Relaxed structures: Cmcm Hf3AlN(001) on I-42d CuGaTe2(103)

7 cells of Hf3AlN(001) on 2 of CuGaTe2(103), with [1-10] along [010]; the film is strained by +2.1% and −2.7% in the plane and +0.6% along its normal. The learned potential PET-MAD placed the film on the substrate, for up to three pairs of terminations. DFT then relaxed up to 6 Å on each side of the interface, with the rest of the substrate held and the rest of the film rigid, and the same atoms of each slab alone.

The interface (21 Al, 28 Cu, 28 Ga, 63 Hf, 21 N and 56 Te atoms), relaxed in r2SCAN+rVV10:
217
Lattice="6.003 0 0 0 21.625 0 0 0 50.4" pbc="T T F"
Te 4.352 6.221 7.397
Te 1.35 17.034 7.397
Te 4.419 2.009 8.234
Te 1.417 12.821 8.234
Ga 5.505 4.366 8.535
Ga 2.504 15.179 8.535
Te 1.428 8.632 9.143
Te 4.429 19.444 9.143
Ga 5.609 0.08 9.459
Ga 2.607 10.893 9.459
Cu 3.094 6.653 9.583
Cu 0.093 17.465 9.583
Te 1.583 4.574 10.109
Te 4.585 15.386 10.109
Cu 3.085 2.483 10.412
Cu 0.083 13.295 10.412
Te 1.605 0.454 11.039
Te 4.607 11.267 11.039
Ga 0.019 9.018 11.328
Ga 3.02 19.831 11.328
Te 4.41 7 11.77
Te 1.409 17.813 11.77
Ga 0.019 4.947 12.195
Ga 3.021 15.76 12.195
Te 4.501 2.816 12.547
Te 1.5 13.629 12.547
Cu 0 0.785 13.019
Cu 3.002 11.597 13.019
Te 1.57 9.519 13.434
Te 4.571 20.332 13.434
Cu 3.002 7.441 13.849
Cu 0 18.254 13.849
Te 1.501 5.42 14.303
Te 4.502 16.233 14.303
Ga 3.002 3.285 14.68
Ga 0 14.097 14.68
Te 1.432 1.206 15.096
Te 4.433 12.019 15.096
Ga 0 9.941 15.511
Ga 3.002 20.753 15.511
Te 4.502 7.805 15.888
Te 1.501 18.617 15.888
Cu 0 5.784 16.342
Cu 3.002 16.597 16.342
Te 4.571 3.706 16.757
Te 1.57 14.519 16.757
Cu 0 1.628 17.173
Cu 3.002 12.44 17.173
Te 1.501 10.42 17.626
Te 4.502 21.232 17.626
Ga 3.002 8.284 18.003
Ga 0 19.096 18.003
Te 1.432 6.206 18.419
Te 4.433 17.018 18.419
Ga 3.002 4.128 18.834
Ga 0 14.94 18.834
Te 1.501 1.992 19.211
Te 4.502 12.804 19.211
Cu 0 10.784 19.665
Cu 3.002 21.596 19.665
Te 4.571 8.705 20.08
Te 1.57 19.518 20.08
Cu 0 6.627 20.496
Cu 3.002 17.44 20.496
Te 4.502 4.606 20.95
Te 1.501 15.419 20.95
Ga 0 2.471 21.327
Ga 3.002 13.283 21.327
Te 4.433 0.393 21.742
Te 1.432 11.205 21.742
Ga 3.002 9.127 22.157
Ga 0 19.939 22.157
Te 1.501 6.991 22.535
Te 4.502 17.803 22.535
Cu 3.002 4.97 22.988
Cu 0 15.783 22.988
Te 1.57 2.892 23.404
Te 4.571 13.705 23.404
Cu 3.002 0.814 23.819
Cu 0 11.626 23.819
Te 4.502 9.606 24.273
Te 1.501 20.418 24.273
Ga 0 7.47 24.65
Ga 3.002 18.282 24.65
Te 4.467 5.37 25.018
Te 1.397 16.203 25.127
Ga 5.962 3.288 25.463
Ga 2.943 14.101 25.478
Te 4.459 1.156 25.829
Te 1.555 11.885 25.796
Cu 5.956 20.731 26.322
Cu 3.171 9.982 26.424
Te 1.736 7.895 26.531
Te 4.543 18.636 26.772
Cu 3.003 5.757 26.982
Cu 5.952 16.514 27.234
Te 1.305 4.025 27.632
Te 4.452 14.465 27.663
Ga 2.771 1.829 27.771
Ga 5.892 12.218 27.842
Te 1.402 21.28 28.397
Te 4.813 9.821 28.476
Ga 0.743 7.877 28.958
Ga 3.34 19.491 29.033
Te 4.628 2.446 29.599
Te 3.672 6.021 29.552
Te 1.94 12.062 29.612
Te 1.24 16.421 29.615
Cu 0.269 5.538 29.718
Cu 2.679 9.289 29.794
Cu 5.245 21.296 29.812
Cu 3.117 14.408 29.892
Hf 2.615 3.957 31.407
Hf 1.746 7.172 31.424
Hf 3.428 0.818 31.532
Hf 0.859 10.179 31.498
Hf 0.027 13.306 31.465
Hf 5.117 16.401 31.497
Hf 4.294 19.452 31.533
N 0.798 5.133 31.731
N 4.195 14.463 31.706
N 1.629 2.049 31.789
N 5.065 11.407 31.83
N 5.89 8.29 31.862
N 3.362 17.503 31.883
N 2.441 20.57 31.87
Hf 1.474 18.634 31.953
Hf 0.615 0.123 32.123
Hf 5.829 3.225 32.233
Hf 4.97 6.348 32.16
Hf 4.077 9.46 32.162
Hf 3.235 12.53 32.244
Hf 2.338 15.602 32.266
Al 4.778 1.255 34.004
Hf 2.104 2.198 34.043
Al 3.919 4.382 33.963
Hf 1.252 5.301 34.027
Al 3.074 7.488 33.984
Al 2.208 10.56 34.015
Al 1.336 13.639 34.015
Al 0.485 16.802 33.996
Al 5.668 19.812 34.005
Hf 0.372 8.403 34.057
Hf 5.53 11.494 34.062
Hf 4.685 14.581 34.054
Hf 3.775 17.657 34.074
Hf 2.905 20.718 34.064
Hf 0.595 0.135 35.89
Hf 5.74 3.22 35.859
Hf 4.885 6.31 35.87
Hf 4.025 9.404 35.882
Hf 3.167 12.491 35.882
Hf 2.297 15.579 35.87
Hf 1.45 18.672 35.915
N 1.597 2.075 36.252
N 0.74 5.164 36.252
N 5.885 8.253 36.252
N 5.028 11.342 36.252
N 4.17 14.432 36.252
N 3.313 17.521 36.252
N 2.455 20.61 36.252
Hf 3.457 0.924 36.607
Hf 2.599 4.013 36.607
Hf 1.742 7.103 36.607
Hf 0.884 10.192 36.607
Hf 0.027 13.281 36.607
Hf 5.172 16.371 36.607
Hf 4.315 19.46 36.607
Hf 1.164 1.953 38.47
Al 4.451 2.866 38.459
Hf 0.307 5.043 38.47
Al 3.593 5.956 38.459
Hf 5.452 8.132 38.47
Al 2.735 9.045 38.459
Hf 4.595 11.221 38.47
Al 1.878 12.134 38.459
Hf 3.737 14.31 38.47
Al 1.02 15.224 38.459
Hf 2.88 17.4 38.47
Al 0.163 18.313 38.459
Hf 2.022 20.489 38.47
Al 5.308 21.402 38.459
Hf 3.471 0.929 40.327
Hf 2.614 4.019 40.327
Hf 1.756 7.108 40.327
Hf 0.899 10.197 40.327
Hf 0.041 13.287 40.327
Hf 5.186 16.376 40.327
Hf 4.329 19.465 40.327
N 1.613 2.077 40.651
N 0.756 5.167 40.651
N 5.901 8.256 40.651
N 5.044 11.345 40.651
N 4.186 14.435 40.651
N 3.329 17.524 40.651
N 2.471 20.613 40.651
Hf 0.589 0.131 41.041
Hf 5.735 3.22 41.041
Hf 4.877 6.309 41.041
Hf 4.019 9.399 41.041
Hf 3.162 12.488 41.041
Hf 2.304 15.577 41.041
Hf 1.447 18.666 41.041
Hf 2.069 2.203 42.795
Hf 1.212 5.292 42.795
Hf 0.354 8.381 42.795
Hf 5.5 11.47 42.795
Hf 4.642 14.56 42.795
Hf 3.785 17.649 42.795
Hf 2.927 20.738 42.795
Al 4.832 1.305 43.011
Al 3.974 4.394 43.011
Al 3.117 7.483 43.011
Al 2.259 10.573 43.011
Al 1.401 13.662 43.011
Al 0.544 16.751 43.011
Al 5.689 19.84 43.011

The strained slab of Cmcm Hf3AlN(001) alone (21 Al, 63 Hf and 21 N atoms), relaxed in r2SCAN+rVV10:
105
Lattice="6.003 0 0 0 21.625 0 0 0 25.6" pbc="T T F"
Hf 3.498 0.913 7.07
Hf 2.641 4.002 7.07
Hf 1.783 7.091 7.07
Hf 0.926 10.181 7.07
Hf 0.068 13.27 7.07
Hf 5.213 16.359 7.07
Hf 4.356 19.448 7.07
N 1.647 2.066 7.232
N 0.789 5.155 7.232
N 5.935 8.245 7.232
N 5.077 11.334 7.232
N 4.22 14.423 7.232
N 3.362 17.512 7.232
N 2.505 20.602 7.232
Hf 0.656 0.132 7.678
Hf 5.802 3.222 7.678
Hf 4.944 6.311 7.678
Hf 4.087 9.4 7.678
Hf 3.229 12.489 7.678
Hf 2.372 15.579 7.678
Hf 1.514 18.668 7.678
Al 4.802 1.279 9.539
Al 3.944 4.368 9.539
Al 3.087 7.457 9.539
Al 2.229 10.547 9.539
Al 1.371 13.636 9.539
Al 0.514 16.725 9.539
Al 5.659 19.814 9.539
Hf 2.083 2.188 9.555
Hf 1.226 5.277 9.555
Hf 0.368 8.367 9.555
Hf 5.514 11.456 9.555
Hf 4.656 14.545 9.555
Hf 3.799 17.635 9.555
Hf 2.941 20.724 9.555
Hf 0.603 0.116 11.417
Hf 5.749 3.205 11.417
Hf 4.891 6.295 11.417
Hf 4.034 9.384 11.417
Hf 3.176 12.473 11.417
Hf 2.318 15.563 11.417
Hf 1.461 18.652 11.417
N 1.609 2.057 11.771
N 0.751 5.146 11.771
N 5.896 8.235 11.771
N 5.039 11.325 11.771
N 4.181 14.414 11.771
N 3.324 17.503 11.771
N 2.466 20.593 11.771
Hf 3.468 0.906 12.126
Hf 2.611 3.996 12.126
Hf 1.753 7.085 12.126
Hf 0.895 10.174 12.126
Hf 0.038 13.263 12.126
Hf 5.183 16.353 12.126
Hf 4.326 19.442 12.126
Hf 1.175 1.935 13.988
Al 4.462 2.849 13.977
Hf 0.318 5.025 13.988
Al 3.604 5.938 13.977
Hf 5.463 8.114 13.988
Al 2.747 9.027 13.977
Hf 4.606 11.203 13.988
Al 1.889 12.116 13.977
Hf 3.748 14.293 13.988
Al 1.032 15.206 13.977
Hf 2.891 17.382 13.988
Al 0.174 18.295 13.977
Hf 2.033 20.471 13.988
Al 5.319 21.384 13.977
Hf 3.482 0.911 15.846
Hf 2.625 4.001 15.846
Hf 1.767 7.09 15.846
Hf 0.91 10.179 15.846
Hf 0.052 13.269 15.846
Hf 5.198 16.358 15.846
Hf 4.34 19.447 15.846
N 1.625 2.059 16.17
N 0.767 5.149 16.17
N 5.912 8.238 16.17
N 5.055 11.327 16.17
N 4.197 14.417 16.17
N 3.34 17.506 16.17
N 2.482 20.595 16.17
Hf 0.6 0.113 16.559
Hf 5.746 3.202 16.559
Hf 4.888 6.291 16.559
Hf 4.031 9.381 16.559
Hf 3.173 12.47 16.559
Hf 2.316 15.559 16.559
Hf 1.458 18.648 16.559
Hf 2.081 2.185 18.314
Hf 1.223 5.274 18.314
Hf 0.365 8.363 18.314
Hf 5.511 11.452 18.314
Hf 4.653 14.542 18.314
Hf 3.796 17.631 18.314
Hf 2.938 20.72 18.314
Al 4.843 1.287 18.529
Al 3.986 4.376 18.529
Al 3.128 7.465 18.529
Al 2.27 10.555 18.529
Al 1.413 13.644 18.529
Al 0.555 16.733 18.529
Al 5.701 19.823 18.529

The interface (21 Al, 28 Cu, 28 Ga, 63 Hf, 21 N and 56 Te atoms), relaxed in r2SCAN+rVV10:
217
Lattice="6.003 0 0 0 21.625 0 0 0 50.4" pbc="T T F"
Te 1.122 4.409 7.433
Te 4.124 15.221 7.433
Te 1.323 0.421 8.216
Cu 2.823 5.943 8.18
Te 4.325 11.234 8.216
Cu 5.824 16.756 8.18
Cu 2.476 2.634 8.647
Cu 5.478 13.446 8.647
Ga 5.569 9.448 9.433
Ga 2.568 20.261 9.433
Te 4.525 7.041 9.527
Te 1.524 17.854 9.527
Ga 0.08 4.872 9.752
Ga 3.081 15.684 9.752
Te 4.49 2.782 10.177
Te 1.489 13.595 10.177
Cu 0.182 0.795 10.499
Cu 3.184 11.607 10.499
Te 1.598 9.581 11.055
Te 4.599 20.393 11.055
Cu 2.935 7.433 11.514
Cu 5.936 18.245 11.514
Te 1.489 5.373 11.935
Te 4.49 16.186 11.935
Ga 3.028 3.264 12.301
Ga 0.026 14.077 12.301
Te 1.432 1.206 12.726
Te 4.433 12.019 12.726
Ga 0 9.941 13.142
Ga 3.002 20.753 13.142
Te 4.502 7.805 13.519
Te 1.501 18.617 13.519
Cu 0 5.784 13.973
Cu 3.002 16.597 13.973
Te 4.571 3.706 14.388
Te 1.57 14.519 14.388
Cu 0 1.628 14.803
Cu 3.002 12.44 14.803
Te 1.501 10.42 15.257
Te 4.502 21.232 15.257
Ga 3.002 8.284 15.634
Ga 0 19.096 15.634
Te 1.432 6.206 16.05
Te 4.433 17.018 16.05
Ga 3.002 4.128 16.465
Ga 0 14.94 16.465
Te 1.501 1.992 16.842
Te 4.502 12.804 16.842
Cu 0 10.784 17.296
Cu 3.002 21.596 17.296
Te 4.571 8.705 17.711
Te 1.57 19.518 17.711
Cu 0 6.627 18.127
Cu 3.002 17.44 18.127
Te 4.502 4.606 18.58
Te 1.501 15.419 18.58
Ga 0 2.471 18.957
Ga 3.002 13.283 18.957
Te 4.433 0.393 19.373
Te 1.432 11.205 19.373
Ga 3.002 9.127 19.788
Ga 0 19.939 19.788
Te 1.501 6.991 20.165
Te 4.502 17.803 20.165
Cu 3.002 4.97 20.619
Cu 0 15.783 20.619
Te 1.57 2.892 21.034
Te 4.571 13.705 21.034
Cu 3.002 0.814 21.45
Cu 0 11.626 21.45
Te 4.502 9.606 21.904
Te 1.501 20.418 21.904
Ga 0 7.47 22.281
Ga 3.002 18.282 22.281
Te 4.433 5.392 22.696
Te 1.432 16.204 22.696
Ga 0 3.314 23.111
Ga 3.002 14.126 23.111
Te 4.502 1.178 23.489
Te 1.501 11.99 23.489
Cu 3.002 9.97 23.942
Cu 0 20.782 23.942
Te 1.57 7.891 24.358
Te 4.571 18.704 24.358
Cu 3.019 5.848 24.773
Cu 0.016 16.662 24.754
Te 4.614 14.582 25.098
Te 1.555 3.787 25.185
Ga 2.97 1.597 25.638
Ga 5.999 12.398 25.588
Te 4.507 10.297 25.972
Te 1.322 21.181 26.077
Ga 2.986 19.129 26.524
Ga 0.163 8.27 26.568
Te 4.482 6.266 26.849
Cu 2.927 14.997 26.864
Te 1.433 17.036 26.852
Cu 5.862 4.148 27
Te 1.695 12.891 27.505
Te 4.529 2.149 27.771
Cu 3.113 10.854 28.04
Cu 5.708 21.48 28.225
Te 1.897 8.713 28.664
Te 4.421 19.325 28.745
Te 1.306 5.137 28.955
Te 4.258 15.272 29.034
Ga 3.73 6.721 29.417
Ga 1.065 16.726 29.498
Ga 0.541 14.139 29.551
Te 1.766 0.355 29.691
Ga 2.886 3.142 29.67
Te 5.181 10.956 29.685
Hf 0.495 8.972 31.284
Hf 3.111 18.27 31.314
Hf 3.984 21.288 31.26
Hf 5.641 5.846 31.378
Hf 1.313 12.106 31.423
Hf 2.261 15.189 31.4
Hf 4.791 2.787 31.553
N 5.665 0.884 31.826
N 0.565 3.914 31.843
Hf 2.485 5.091 31.777
N 1.414 7.051 31.776
N 2.25 10.14 31.801
N 3.143 13.218 31.819
N 4.936 19.426 31.821
N 4.042 16.432 31.901
Hf 3.272 8.186 32.015
Hf 4.998 14.41 32
Hf 1.614 2.018 32.086
Hf 0.738 20.579 32.142
Hf 4.062 11.317 32.202
Hf 5.894 17.515 32.155
Al 4.238 6.24 33.889
Al 5.129 9.299 33.913
Al 5.992 12.49 33.931
Al 0.852 15.525 33.939
Al 1.758 18.651 33.948
Al 2.586 0.087 33.951
Hf 5.233 1.017 34.011
Al 3.394 3.254 33.954
Hf 0.167 4.107 34.006
Hf 0.987 7.146 33.963
Hf 1.765 10.279 34
Hf 2.687 13.391 34.012
Hf 3.534 16.47 34.013
Hf 4.405 19.565 34.005
Hf 1.616 2.027 35.822
Hf 3.318 8.195 35.807
Hf 4.179 11.286 35.81
Hf 5.037 14.39 35.834
Hf 5.903 17.471 35.805
Hf 0.759 20.562 35.813
Hf 2.462 5.123 35.862
N 5.752 0.877 36.201
N 0.606 3.966 36.201
N 1.464 7.056 36.201
N 2.321 10.145 36.201
N 3.179 13.234 36.201
N 4.037 16.323 36.201
N 4.894 19.413 36.201
Hf 4.75 2.816 36.555
Hf 5.607 5.905 36.555
Hf 0.462 8.994 36.555
Hf 1.319 12.084 36.555
Hf 2.177 15.173 36.555
Hf 3.034 18.262 36.555
Hf 3.892 21.352 36.555
Hf 0.182 0.756 38.418
Al 2.899 1.669 38.407
Hf 1.039 3.845 38.418
Al 3.756 4.758 38.407
Hf 1.897 6.934 38.418
Al 4.614 7.847 38.407
Hf 2.755 10.024 38.418
Al 5.471 10.937 38.407
Hf 3.612 13.113 38.418
Al 0.326 14.026 38.407
Hf 4.47 16.202 38.418
Al 1.183 17.115 38.407
Hf 5.327 19.291 38.418
Al 2.041 20.204 38.407
Hf 4.736 2.821 40.275
Hf 5.593 5.91 40.275
Hf 0.448 9 40.275
Hf 1.305 12.089 40.275
Hf 2.163 15.178 40.275
Hf 3.02 18.267 40.275
Hf 3.878 21.357 40.275
N 5.736 0.88 40.599
N 0.59 3.969 40.599
N 1.448 7.058 40.599
N 2.305 10.148 40.599
N 3.163 13.237 40.599
N 4.021 16.326 40.599
N 4.878 19.416 40.599
Hf 1.615 2.022 40.989
Hf 2.472 5.112 40.989
Hf 3.33 8.201 40.989
Hf 4.187 11.29 40.989
Hf 5.045 14.38 40.989
Hf 5.902 17.469 40.989
Hf 0.757 20.558 40.989
Hf 5.28 1.005 42.743
Hf 0.134 4.094 42.743
Hf 0.992 7.183 42.743
Hf 1.849 10.273 42.743
Hf 2.707 13.362 42.743
Hf 3.565 16.451 42.743
Hf 4.422 19.54 42.743
Al 2.517 0.107 42.959
Al 3.375 3.196 42.959
Al 4.232 6.286 42.959
Al 5.09 9.375 42.959
Al 5.948 12.464 42.959
Al 0.802 15.553 42.959
Al 1.66 18.643 42.959

The interface (21 Al, 28 Cu, 28 Ga, 63 Hf, 21 N and 56 Te atoms), relaxed in r2SCAN+rVV10:
217
Lattice="6.003 0 0 0 21.625 0 0 0 50.4" pbc="T T F"
Te 4.352 6.221 7.359
Te 1.35 17.034 7.359
Te 4.419 2.009 8.196
Te 1.417 12.821 8.196
Ga 5.505 4.366 8.497
Ga 2.504 15.179 8.497
Te 1.428 8.632 9.105
Te 4.429 19.444 9.105
Ga 5.609 0.08 9.421
Ga 2.607 10.893 9.421
Cu 3.094 6.653 9.545
Cu 0.093 17.465 9.545
Te 1.583 4.574 10.071
Te 4.585 15.386 10.071
Cu 3.085 2.483 10.374
Cu 0.083 13.295 10.374
Te 1.605 0.454 11.001
Te 4.607 11.267 11.001
Ga 0.019 9.018 11.29
Ga 3.02 19.831 11.29
Te 4.41 7 11.733
Te 1.409 17.813 11.733
Ga 0.019 4.947 12.157
Ga 3.021 15.76 12.157
Te 4.501 2.816 12.51
Te 1.5 13.629 12.51
Cu 0 0.785 12.981
Cu 3.002 11.597 12.981
Te 1.57 9.519 13.396
Te 4.571 20.332 13.396
Cu 3.002 7.441 13.812
Cu 0 18.254 13.812
Te 1.501 5.42 14.265
Te 4.502 16.233 14.265
Ga 3.002 3.285 14.642
Ga 0 14.097 14.642
Te 1.432 1.206 15.058
Te 4.433 12.019 15.058
Ga 0 9.941 15.473
Ga 3.002 20.753 15.473
Te 4.502 7.805 15.85
Te 1.501 18.617 15.85
Cu 0 5.784 16.304
Cu 3.002 16.597 16.304
Te 4.571 3.706 16.719
Te 1.57 14.519 16.719
Cu 0 1.628 17.135
Cu 3.002 12.44 17.135
Te 1.501 10.42 17.588
Te 4.502 21.232 17.588
Ga 3.002 8.284 17.965
Ga 0 19.096 17.965
Te 1.432 6.206 18.381
Te 4.433 17.018 18.381
Ga 3.002 4.128 18.796
Ga 0 14.94 18.796
Te 1.501 1.992 19.174
Te 4.502 12.804 19.174
Cu 0 10.784 19.627
Cu 3.002 21.596 19.627
Te 4.571 8.705 20.042
Te 1.57 19.518 20.042
Cu 0 6.627 20.458
Cu 3.002 17.44 20.458
Te 4.502 4.606 20.912
Te 1.501 15.419 20.912
Ga 0 2.471 21.289
Ga 3.002 13.283 21.289
Te 4.433 0.393 21.704
Te 1.432 11.205 21.704
Ga 3.002 9.127 22.119
Ga 0 19.939 22.119
Te 1.501 6.991 22.497
Te 4.502 17.803 22.497
Cu 3.002 4.97 22.95
Cu 0 15.783 22.95
Te 1.57 2.892 23.366
Te 4.571 13.705 23.366
Cu 3.002 0.814 23.781
Cu 0 11.626 23.781
Te 4.502 9.606 24.235
Te 1.501 20.418 24.235
Ga 0 7.47 24.612
Ga 3.002 18.282 24.612
Te 4.433 5.408 25.028
Te 1.407 16.208 25.04
Ga 5.951 3.3 25.395
Ga 2.981 14.114 25.447
Te 4.575 1.082 25.718
Te 1.509 11.938 25.756
Cu 3.019 9.92 26.289
Cu 5.977 20.61 26.255
Te 1.58 7.865 26.779
Te 4.402 18.707 26.813
Cu 5.835 16.591 26.998
Cu 3.127 5.904 27.132
Te 1.598 3.86 27.38
Te 4.358 14.603 27.612
Ga 2.936 1.625 27.671
Ga 5.879 12.486 27.782
Te 4.687 10.161 28.292
Te 1.422 21.183 28.317
Ga 0.967 8.764 29.253
Te 0.721 17.247 29.347
Ga 3.604 19.862 29.281
Te 4.587 2.456 29.54
Te 3.886 6.277 29.57
Te 1.795 12.553 29.567
Cu 0.949 3.63 29.82
Cu 0.076 0.059 30.493
Cu 3.473 9.361 30.46
Cu 1.918 15.371 30.658
Al 2.693 17.578 31.498
Hf 3.047 4.173 31.643
Al 5.364 8 31.583
Al 4.419 11.4 31.633
Al 1.063 2.075 31.696
Al 0.232 5.045 31.686
Hf 2.142 7.259 31.667
Hf 1.188 10.375 31.716
Al 3.703 14.146 31.707
Hf 5.469 16.466 31.738
Hf 4.741 19.552 31.72
Al 1.949 20.352 31.693
Hf 3.773 1.011 31.784
Hf 0.396 13.402 31.818
Hf 0.165 0.045 33.49
Hf 3.588 9.315 33.455
Hf 1.877 15.497 33.514
Hf 5.249 3.127 33.645
Hf 4.415 6.205 33.629
Hf 0.987 18.556 33.641
Hf 2.696 12.366 33.682
N 4.26 1.171 33.938
N 3.395 4.279 33.919
N 2.548 7.36 33.897
N 1.688 10.426 33.912
N 5.979 16.612 33.935
N 5.134 19.72 33.938
N 0.852 13.554 33.983
Hf 2.391 2.35 34.244
Hf 1.568 5.425 34.237
Hf 0.696 8.5 34.202
Hf 4.099 17.777 34.218
Hf 5.828 11.583 34.268
Hf 4.992 14.686 34.308
Hf 3.274 20.854 34.262
Al 1.418 0.394 36.124
Hf 4.715 1.309 36.139
Al 0.573 3.497 36.143
Al 5.728 6.578 36.127
Hf 2.996 7.483 36.13
Al 4.85 9.645 36.112
Hf 2.137 10.552 36.135
Al 3.132 15.852 36.131
Hf 0.421 16.754 36.146
Al 2.293 18.929 36.144
Hf 5.573 19.843 36.143
Hf 3.847 4.397 36.155
Al 4.006 12.736 36.167
Hf 1.301 13.669 36.158
Hf 2.395 2.326 38.017
Hf 1.537 5.415 38.017
Hf 0.68 8.504 38.017
Hf 5.825 11.594 38.017
Hf 4.968 14.683 38.017
Hf 4.11 17.772 38.017
Hf 3.252 20.861 38.017
N 4.256 1.176 38.367
N 3.399 4.265 38.367
N 2.541 7.355 38.367
N 1.683 10.444 38.367
N 0.826 13.533 38.367
N 5.971 16.622 38.367
N 5.114 19.712 38.367
Hf 0.12 0.032 38.701
Hf 5.265 3.122 38.701
Hf 4.408 6.211 38.701
Hf 3.55 9.3 38.701
Hf 2.692 12.39 38.701
Hf 1.835 15.479 38.701
Hf 0.977 18.568 38.701
Hf 3.846 1.066 40.589
Al 1.078 1.963 40.596
Hf 2.989 4.156 40.589
Al 0.22 5.053 40.596
Hf 2.131 7.245 40.589
Al 5.366 8.142 40.596
Hf 1.274 10.334 40.589
Al 4.508 11.231 40.596
Hf 0.416 13.424 40.589
Al 3.651 14.32 40.596
Hf 5.561 16.513 40.589
Al 2.793 17.41 40.596
Hf 4.704 19.602 40.589
Al 1.935 20.499 40.596
Hf 0.088 0.024 42.497
Hf 5.233 3.114 42.497
Hf 4.376 6.203 42.497
Hf 3.518 9.292 42.497
Hf 2.66 12.381 42.497
Hf 1.803 15.471 42.497
Hf 0.945 18.56 42.497
N 4.211 1.169 42.932
N 3.354 4.259 42.932
N 2.496 7.348 42.932
N 1.639 10.437 42.932
N 0.781 13.527 42.932
N 5.926 16.616 42.932
N 5.069 19.705 42.932
Hf 2.373 2.322 43.068
Hf 1.515 5.411 43.068
Hf 0.657 8.5 43.068
Hf 5.803 11.59 43.068
Hf 4.945 14.679 43.068
Hf 4.088 17.768 43.068
Hf 3.23 20.857 43.068

The strained slab of Cmcm Hf3AlN(001) alone (21 Al, 63 Hf and 21 N atoms), relaxed in r2SCAN+rVV10:
105
Lattice="6.003 0 0 0 21.625 0 0 0 25.6" pbc="T T F"
Al 1.109 1.976 7.07
Al 0.251 5.065 7.07
Al 5.397 8.154 7.07
Al 4.539 11.243 7.07
Al 3.682 14.333 7.07
Al 2.824 17.422 7.07
Al 1.967 20.511 7.07
Hf 3.845 1.069 7.281
Hf 2.987 4.159 7.281
Hf 2.13 7.248 7.281
Hf 1.272 10.337 7.281
Hf 0.415 13.427 7.281
Hf 5.56 16.516 7.281
Hf 4.703 19.605 7.281
Hf 0.158 0.048 9.023
Hf 5.303 3.137 9.023
Hf 4.446 6.226 9.023
Hf 3.588 9.316 9.023
Hf 2.731 12.405 9.023
Hf 1.873 15.494 9.023
Hf 1.015 18.583 9.023
N 4.274 1.189 9.413
N 3.416 4.278 9.413
N 2.559 7.367 9.413
N 1.701 10.457 9.413
N 0.844 13.546 9.413
N 5.989 16.635 9.413
N 5.131 19.724 9.413
Hf 2.415 2.338 9.763
Hf 1.557 5.427 9.763
Hf 0.7 8.516 9.763
Hf 5.845 11.605 9.763
Hf 4.988 14.695 9.763
Hf 4.13 17.784 9.763
Hf 3.273 20.873 9.763
Al 1.425 0.399 11.609
Hf 4.728 1.315 11.612
Al 0.567 3.488 11.609
Hf 3.87 4.404 11.612
Al 5.713 6.577 11.609
Hf 3.012 7.494 11.612
Al 4.855 9.667 11.609
Hf 2.155 10.583 11.612
Al 3.998 12.756 11.609
Hf 1.297 13.672 11.612
Al 3.14 15.845 11.609
Hf 0.44 16.761 11.612
Al 2.282 18.935 11.609
Hf 5.585 19.851 11.612
Hf 2.405 2.335 13.482
Hf 1.547 5.424 13.482
Hf 0.69 8.513 13.482
Hf 5.835 11.603 13.482
Hf 4.977 14.692 13.482
Hf 4.12 17.781 13.482
Hf 3.262 20.871 13.482
N 4.266 1.185 13.832
N 3.408 4.274 13.832
N 2.551 7.364 13.832
N 1.693 10.453 13.832
N 0.836 13.542 13.832
N 5.981 16.632 13.832
N 5.124 19.721 13.832
Hf 0.13 0.042 14.166
Hf 5.275 3.131 14.166
Hf 4.417 6.22 14.166
Hf 3.56 9.309 14.166
Hf 2.702 12.399 14.166
Hf 1.845 15.488 14.166
Hf 0.987 18.577 14.166
Hf 3.856 1.075 16.054
Al 1.087 1.972 16.061
Hf 2.999 4.165 16.054
Al 0.23 5.062 16.061
Hf 2.141 7.254 16.054
Al 5.375 8.151 16.061
Hf 1.283 10.343 16.054
Al 4.518 11.24 16.061
Hf 0.426 13.433 16.054
Al 3.66 14.329 16.061
Hf 5.571 16.522 16.054
Al 2.803 17.419 16.061
Hf 4.714 19.611 16.054
Al 1.945 20.508 16.061
Hf 0.098 0.033 17.962
Hf 5.243 3.123 17.962
Hf 4.385 6.212 17.962
Hf 3.528 9.301 17.962
Hf 2.67 12.39 17.962
Hf 1.813 15.48 17.962
Hf 0.955 18.569 17.962
N 4.221 1.179 18.397
N 3.364 4.268 18.397
N 2.506 7.357 18.397
N 1.648 10.446 18.397
N 0.791 13.536 18.397
N 5.936 16.625 18.397
N 5.079 19.714 18.397
Hf 2.382 2.331 18.533
Hf 1.525 5.42 18.533
Hf 0.667 8.509 18.533
Hf 5.813 11.599 18.533
Hf 4.955 14.688 18.533
Hf 4.098 17.777 18.533
Hf 3.24 20.866 18.533
